Relaxed structures: P63/mmc AuSn(10-10) on I4mm BaSrTi2O6(110) [perovskite (100)]

4 cells of AuSn(10-10) on 3 of BaSrTi2O6(110), with [0001] along [1-11]; the film is strained by +0.1% and −3.3% in the plane and +2.5% along its normal. The learned potential PET-MAD placed the film on the substrate, for up to three pairs of terminations. DFT then relaxed up to 6 Å on each side of the interface, with the rest of the substrate held and the rest of the film rigid, and the same atoms of each slab alone.

The interface (32 Au, 15 Ba, 90 O, 32 Sn, 15 Sr and 30 Ti atoms), relaxed in r2SCAN+rVV10:
214
Lattice="5.5915 0 0 -0.0865 16.7743 0 0 0 48" pbc="T T F"
O 2.719 0.034 7.196
Ba 2.768 2.816 7.185
O 5.54 2.867 7.196
O 2.69 5.625 7.196
Ba 2.739 8.408 7.185
O 5.511 8.458 7.196
O 2.662 11.217 7.196
Ba 2.711 13.999 7.185
O 5.483 14.05 7.196
Sr 0 0.008 7.471
Sr -0.028 5.6 7.471
Sr -0.057 11.191 7.471
Ti 2.794 0.006 9.093
O 4.146 1.434 9.104
O 1.347 1.451 9.121
Ti -0.013 2.805 9.093
O 1.335 4.23 9.137
O 4.117 4.235 9.118
Ti 2.765 5.598 9.093
O 1.318 7.042 9.121
O 4.118 7.025 9.104
Ti -0.042 8.396 9.093
O 1.307 9.822 9.137
O 4.088 9.827 9.118
Ti 2.736 11.189 9.093
O 1.289 12.634 9.121
O 4.089 12.617 9.104
Ti -0.071 13.988 9.093
O 1.278 15.413 9.137
O 4.059 15.418 9.118
O 2.752 0.059 11.123
Sr 2.778 2.807 11.146
O 5.513 2.838 11.123
O 2.723 5.651 11.123
Sr 2.749 8.399 11.146
O 5.485 8.43 11.123
O 2.695 11.242 11.123
Sr 2.72 13.99 11.146
O 5.456 14.021 11.123
Ba 5.572 0.024 11.15
Ba 5.543 5.615 11.15
Ba 5.514 11.206 11.15
Ti 2.797 -0.001 13.079
O 1.331 1.457 13.079
O 4.134 1.45 13.074
Ti -0.013 2.795 13.079
O 1.324 4.246 13.084
O 4.112 4.253 13.079
Ti 2.768 5.59 13.079
O 1.302 7.048 13.079
O 4.105 7.042 13.074
Ti -0.042 8.386 13.079
O 1.295 9.837 13.084
O 4.084 9.844 13.079
Ti 2.739 11.182 13.079
O 1.274 12.64 13.079
O 4.076 12.633 13.074
Ti -0.071 13.977 13.079
O 1.266 15.429 13.084
O 4.055 15.436 13.079
O 2.739 0.049 15.051
Sr 5.584 0.007 15.051
Ba 2.758 2.819 15.051
O 5.528 2.852 15.051
O 2.711 5.64 15.051
Sr 5.556 5.598 15.051
Ba 2.729 8.411 15.051
O 5.499 8.443 15.051
O 2.682 11.232 15.051
Sr 5.527 11.19 15.051
Ba 2.7 14.002 15.051
O 5.47 14.035 15.051
Ti 2.797 -0.001 17.023
O 1.331 1.457 17.023
O 4.134 1.45 17.028
Ti -0.013 2.795 17.023
O 1.324 4.246 17.018
O 4.112 4.253 17.023
Ti 2.768 5.59 17.023
O 1.302 7.048 17.023
O 4.105 7.042 17.028
Ti -0.042 8.386 17.023
O 1.295 9.837 17.018
O 4.084 9.844 17.023
Ti 2.739 11.182 17.023
O 1.274 12.64 17.023
O 4.076 12.633 17.028
Ti -0.071 13.977 17.023
O 1.266 15.429 17.018
O 4.055 15.436 17.023
Ba 5.568 0.024 18.995
O 2.747 0.056 18.995
Sr 2.774 2.803 18.995
O 5.521 2.844 18.995
O 2.718 5.647 18.995
Ba 5.539 5.615 18.995
Sr 2.745 8.394 18.995
O 5.492 8.436 18.995
O 2.689 11.239 18.995
Ba 5.51 11.207 18.995
Sr 2.717 13.986 18.995
O 5.463 14.027 18.995
Ti -0.009 2.792 20.931
Ti 2.77 5.579 20.935
Ti 5.54 8.369 20.913
Ti 2.726 11.175 20.933
Ti 5.497 13.969 20.934
Ti 2.709 16.763 20.925
O 1.337 1.473 20.97
O 4.143 1.458 20.986
O 1.339 4.259 20.959
O 4.112 4.271 20.968
O 1.302 7.058 20.956
O 4.099 7.057 20.957
O 1.296 9.845 20.977
O 4.086 9.857 20.994
O 1.26 12.653 20.966
O 4.068 12.654 20.968
O 1.259 15.439 20.978
O 4.048 15.437 20.976
O 2.715 0.024 22.936
Ba 2.755 2.855 22.939
O 5.565 2.947 22.929
Ba 2.699 8.379 22.932
O 5.529 8.39 22.939
Sr 5.525 11.228 22.95
O 2.653 11.289 22.928
Sr 0.035 5.597 23.045
O 2.681 5.651 23.003
Ba 2.63 14.003 22.991
O 5.473 14.036 22.993
Sr -0.058 16.734 22.962
Ti 2.884 0.041 24.78
O 1.307 1.465 24.785
O 4.157 1.452 24.789
Ti 5.552 2.683 24.779
Ti 5.447 8.456 24.773
O 1.299 9.894 24.796
O 4.126 9.875 24.777
Ti 2.739 11.083 24.783
O 4.203 4.301 24.879
Ti 2.947 5.577 24.895
O 4.159 7.07 24.889
O 4.042 12.642 24.9
Ti 5.321 13.935 24.88
O 4.062 15.48 24.873
O 1.402 4.258 25.03
O 1.318 7.153 25.048
O 1.193 12.643 24.993
O 1.241 15.529 25.003
Sn 1.453 3.689 27.112
Sn 1.517 7.693 27.112
Sn 1.194 12.055 27.098
Sn 1.05 16.104 27.055
Au 2.756 1.346 28.054
Au 5.486 1.613 28.082
Au 2.915 5.663 28.1
Au 5.498 9.747 28.08
Au 2.768 9.987 28.092
Au 5.328 14.047 28.102
Au 2.612 14.113 28.404
Au 0.023 5.704 28.458
Sn 4.086 3.541 29.509
Sn 4.088 7.817 29.516
Sn 4.146 11.946 29.505
Sn 4.116 16.207 29.508
Sn 1.359 1.516 30.597
Sn 1.317 9.914 30.611
Sn 1.168 14.106 30.75
Sn 1.474 5.713 30.775
Au 2.76 3.559 32.02
Au 5.557 3.623 31.969
Au 5.54 7.801 31.975
Au 2.741 7.87 32.021
Au 2.692 12.021 31.972
Au 5.489 11.957 32.017
Au 2.667 16.191 31.97
Au 5.465 16.251 32.023
Sn 4.158 1.521 33.318
Sn 4.137 5.715 33.318
Sn 4.115 9.908 33.318
Sn 4.094 14.102 33.318
Sn 1.352 3.615 34.483
Sn 1.33 7.809 34.483
Sn 1.309 12.003 34.483
Sn 1.287 16.196 34.483
Au 2.763 1.52 35.822
Au 5.559 1.52 35.822
Au 2.742 5.713 35.822
Au 5.537 5.714 35.822
Au 2.72 9.907 35.822
Au 5.515 9.908 35.822
Au 2.699 14.101 35.822
Au 5.494 14.101 35.822
Sn 4.149 3.618 37.094
Sn 4.127 7.811 37.094
Sn 4.105 12.005 37.094
Sn 4.084 16.199 37.094
Sn 1.366 1.528 38.347
Sn 1.344 5.722 38.347
Sn 1.322 9.916 38.347
Sn 1.301 14.109 38.347
Au 2.74 3.627 39.573
Au 5.557 3.624 39.57
Au 2.718 7.821 39.573
Au 5.535 7.818 39.57
Au 2.697 12.015 39.573
Au 5.514 12.012 39.57
Au 2.675 16.208 39.573
Au 5.492 16.205 39.57
Sn 4.159 1.53 40.817
Sn 4.138 5.724 40.817
Sn 4.116 9.917 40.817
Sn 4.095 14.111 40.817

The strained slab of P63/mmc AuSn(10-10) alone (32 Au and 32 Sn atoms), relaxed in r2SCAN+rVV10:
64
Lattice="5.5915 0 0 -0.0865 16.7743 0 0 0 26.88" pbc="T T F"
Sn 1.347 3.64 6.541
Sn 1.324 7.833 6.541
Sn 1.303 12.026 6.541
Sn 1.284 16.219 6.541
Au 2.763 1.54 7.795
Au 5.541 1.542 7.794
Au 2.742 5.734 7.797
Au 5.52 5.735 7.793
Au 2.721 9.924 7.797
Au 5.499 9.932 7.793
Au 2.699 14.116 7.796
Au 5.476 14.127 7.794
Sn 4.142 3.637 9.013
Sn 4.124 7.83 9.013
Sn 4.1 12.024 9.013
Sn 4.075 16.216 9.013
Sn 1.356 1.522 10.258
Sn 1.336 5.715 10.258
Sn 1.314 9.909 10.258
Sn 1.292 14.102 10.257
Au 2.75 3.617 11.539
Au 5.534 3.616 11.539
Au 2.729 7.811 11.539
Au 5.513 7.809 11.539
Au 2.707 12.005 11.539
Au 5.49 12.002 11.539
Au 2.685 16.198 11.54
Au 5.468 16.196 11.539
Sn 4.153 1.516 12.849
Sn 4.131 5.71 12.849
Sn 4.109 9.903 12.849
Sn 4.088 14.097 12.849
Sn 1.346 3.611 14.014
Sn 1.325 7.804 14.014
Sn 1.303 11.998 14.014
Sn 1.281 16.191 14.014
Au 2.758 1.515 15.354
Au 5.553 1.515 15.353
Au 2.736 5.709 15.354
Au 5.531 5.709 15.353
Au 2.715 9.902 15.354
Au 5.51 9.903 15.353
Au 2.693 14.096 15.354
Au 5.488 14.096 15.353
Sn 4.143 3.613 16.625
Sn 4.121 7.807 16.625
Sn 4.099 12 16.625
Sn 4.078 16.194 16.625
Sn 1.36 1.524 17.878
Sn 1.338 5.717 17.878
Sn 1.317 9.911 17.878
Sn 1.295 14.104 17.878
Au 2.734 3.623 19.104
Au 5.551 3.62 19.101
Au 2.713 7.816 19.104
Au 5.53 7.813 19.101
Au 2.691 12.01 19.104
Au 5.508 12.007 19.101
Au 2.669 16.203 19.104
Au 5.486 16.2 19.101
Sn 4.154 1.525 20.349
Sn 4.132 5.719 20.349
Sn 4.11 9.912 20.349
Sn 4.089 14.106 20.349

The interface (32 Au, 15 Ba, 90 O, 32 Sn, 15 Sr and 30 Ti atoms), relaxed in r2SCAN+rVV10:
214
Lattice="5.5915 0 0 -0.0865 16.7743 0 0 0 48" pbc="T T F"
O 4.052 1.434 6.997
O 1.283 1.476 7.003
O 1.266 4.208 6.991
O 4.03 4.243 7.009
O 4.023 7.025 6.997
O 1.254 7.067 7.003
O 1.237 9.8 6.991
O 4.001 9.834 7.009
O 3.994 12.617 6.997
O 1.225 12.659 7.003
O 1.208 15.391 6.991
O 3.972 15.425 7.009
Ti 2.86 0.03 7.109
Ti 0.057 2.826 7.107
Ti 2.831 5.622 7.109
Ti 0.028 8.417 7.107
Ti 2.802 11.213 7.109
Ti -0.001 14.009 7.107
Sr 2.8 2.828 8.831
Sr 2.772 8.42 8.831
Sr 2.743 14.011 8.831
Ba 5.584 0.033 8.91
Ba 5.555 5.625 8.91
Ba 5.526 11.216 8.91
O 2.732 0.042 8.968
O 5.501 2.837 8.966
O 2.703 5.633 8.968
O 5.472 8.428 8.966
O 2.674 11.225 8.968
O 5.443 14.02 8.966
O 4.104 1.436 10.934
O 1.292 4.233 10.949
O 4.089 4.256 10.94
O 4.075 7.027 10.934
O 1.263 9.825 10.949
O 4.06 9.847 10.94
O 4.046 12.619 10.934
O 1.234 15.416 10.949
O 4.031 15.438 10.94
Ti 2.846 0.019 10.96
O 1.296 1.448 10.951
Ti 0.034 2.813 10.96
Ti 2.817 5.61 10.96
O 1.267 7.039 10.951
Ti 0.005 8.404 10.96
Ti 2.788 11.202 10.96
O 1.238 12.631 10.951
Ti -0.024 13.995 10.96
O 2.739 0.049 12.905
Sr 5.584 0.007 12.905
Ba 2.758 2.819 12.905
O 5.528 2.852 12.905
O 2.711 5.64 12.905
Sr 5.556 5.598 12.905
Ba 2.729 8.411 12.905
O 5.499 8.443 12.905
O 2.682 11.232 12.905
Sr 5.527 11.19 12.905
Ba 2.7 14.002 12.905
O 5.47 14.035 12.905
Ti 2.797 -0.001 14.877
O 1.331 1.457 14.877
O 4.134 1.45 14.882
Ti -0.013 2.795 14.877
O 1.324 4.246 14.872
O 4.112 4.253 14.877
Ti 2.768 5.59 14.877
O 1.302 7.048 14.877
O 4.105 7.042 14.882
Ti -0.042 8.386 14.877
O 1.295 9.837 14.872
O 4.084 9.844 14.877
Ti 2.739 11.182 14.877
O 1.274 12.64 14.877
O 4.076 12.633 14.882
Ti -0.071 13.977 14.877
O 1.266 15.429 14.872
O 4.055 15.436 14.877
Ba 5.568 0.024 16.849
O 2.747 0.056 16.849
Sr 2.774 2.803 16.849
O 5.521 2.844 16.849
O 2.718 5.647 16.849
Ba 5.539 5.615 16.849
Sr 2.745 8.394 16.849
O 5.492 8.436 16.849
O 2.689 11.239 16.849
Ba 5.51 11.207 16.849
Sr 2.717 13.986 16.849
O 5.463 14.027 16.849
Ti 2.797 -0.001 18.821
O 1.331 1.457 18.821
O 4.134 1.45 18.816
Ti -0.013 2.795 18.821
O 1.324 4.246 18.826
O 4.112 4.253 18.821
Ti 2.768 5.59 18.821
O 1.302 7.048 18.821
O 4.105 7.042 18.816
Ti -0.042 8.386 18.821
O 1.295 9.837 18.826
O 4.084 9.844 18.821
Ti 2.739 11.182 18.821
O 1.274 12.64 18.821
O 4.076 12.633 18.816
Ti -0.071 13.977 18.821
O 1.266 15.429 18.826
O 4.055 15.436 18.821
O 2.742 0.039 20.82
Sr 5.574 0.005 20.792
Ba 2.752 2.824 20.763
O 5.529 2.852 20.755
O 2.716 5.638 20.818
Sr 5.544 5.623 20.791
Ba 2.725 8.444 20.76
O 5.504 8.38 20.772
O 2.678 11.226 20.752
Sr 5.523 11.196 20.788
Ba 2.698 13.978 20.759
O 5.476 14.093 20.77
Ti 2.772 0.036 22.7
Ti 2.743 5.615 22.698
O 4.113 9.826 22.744
O 4.093 12.624 22.727
O 1.353 1.425 22.787
O 4.126 1.429 22.777
Ti 5.553 2.821 22.845
O 1.348 4.246 22.789
O 4.115 4.256 22.779
O 1.341 6.989 22.842
O 4.091 6.988 22.833
Ti 5.53 8.455 22.844
O 1.311 9.814 22.757
Ti 2.73 11.208 22.825
O 1.285 12.625 22.752
Ti 5.505 13.96 22.838
O 1.303 15.454 22.85
O 4.046 15.47 22.833
Sr 2.735 8.408 24.445
Sr 2.712 14.012 24.438
Sr 2.757 2.835 24.477
O 5.513 2.838 24.649
O 5.486 8.448 24.667
O 2.71 11.239 24.654
O 5.446 13.992 24.663
Ba 5.56 0.008 24.833
Ba 5.529 5.646 24.829
O 2.762 0.196 24.996
O 2.732 5.496 24.994
Ba 5.515 11.216 24.958
Sn 2.76 0.6 27.069
Sn 2.727 5.099 27.068
Sn 2.698 9.204 27.589
Sn 2.684 13.281 27.596
Au 1.331 2.848 28.053
Au 4.149 2.856 28.059
Au 1.285 6.965 28.458
Au 4.146 6.973 28.461
Au 1.243 15.514 28.466
Au 4.105 15.511 28.469
Au 1.255 11.242 28.723
Au 4.129 11.239 28.727
Sn 5.546 0.921 29.663
Sn 5.523 4.788 29.661
Sn 5.503 9.029 29.759
Sn 5.48 13.449 29.762
Sn 2.737 2.854 30.69
Sn 2.714 7.009 30.934
Sn 2.674 15.473 30.94
Sn 2.693 11.241 31.129
Au 1.35 0.798 32.198
Au 4.147 0.802 32.197
Au 1.328 4.907 32.197
Au 4.125 4.911 32.196
Au 1.302 9.108 32.261
Au 4.107 9.108 32.26
Au 1.281 13.374 32.262
Au 4.086 13.372 32.262
Sn 5.533 2.854 33.544
Sn 5.511 7.048 33.544
Sn 5.49 11.241 33.544
Sn 5.468 15.435 33.544
Sn 2.748 0.755 34.709
Sn 2.726 4.948 34.709
Sn 2.705 9.142 34.709
Sn 2.683 13.336 34.709
Au 1.342 2.853 36.047
Au 4.138 2.853 36.048
Au 1.32 7.047 36.047
Au 4.116 7.046 36.048
Au 1.298 11.241 36.047
Au 4.095 11.24 36.048
Au 1.277 15.434 36.047
Au 4.073 15.434 36.048
Sn 5.545 0.757 37.32
Sn 5.523 4.951 37.32
Sn 5.501 9.144 37.32
Sn 5.48 13.338 37.32
Sn 2.74 2.861 38.573
Sn 2.718 7.055 38.573
Sn 2.697 11.249 38.573
Sn 2.675 15.442 38.573
Au 1.361 0.764 39.796
Au 4.136 0.767 39.799
Au 1.34 4.957 39.796
Au 4.114 4.96 39.799
Au 1.318 9.151 39.796
Au 4.093 9.154 39.799
Au 1.296 13.345 39.796
Au 4.071 13.348 39.799
Sn 5.534 2.863 41.043
Sn 5.512 7.057 41.043
Sn 5.49 11.25 41.043
Sn 5.469 15.444 41.043
